Relaxed crystal structures

Rb3PtO4 (I4/mmm), relaxed in r2SCAN:
{"group": "I4/mmm", "cell": {"a": 6.613, "c": 7.36}, "sites": [["Rb", "2a", 0, 0, 0], ["Rb", "4d", 0, 0.5, 0.25], ["Pt", "2b", 0, 0, 0.5], ["O", "8h", 0.2969, 0.2969, 0]]}

Tl3TaO4 (Imm2), relaxed in r2SCAN:
{"group": "Imm2", "cell": {"a": 6.187, "b": 8.414, "c": 6.615}, "sites": [["Tl", "2a", 0, 0, 0], ["Tl", "4d", 0, 0.2314, 0.4621], ["Ta", "2b", 0, 0.5, 0.9521], ["O", "4c", 0.2444, 0, 0.3017], ["O", "4d", 0, 0.3194, 0.1105]]}

Tl3TaO4 (P63), relaxed in r2SCAN:
{"group": "P6_3", "cell": {"a": 9.334, "c": 5.366}, "sites": [["Tl", "6c", 0.3813, 0.29, 0], ["Ta", "2b", "1/3", "2/3", 0.0043], ["O", "2b", "1/3", "2/3", 0.3538], ["O", "6c", 0.466, 0.5847, 0.8924]]}
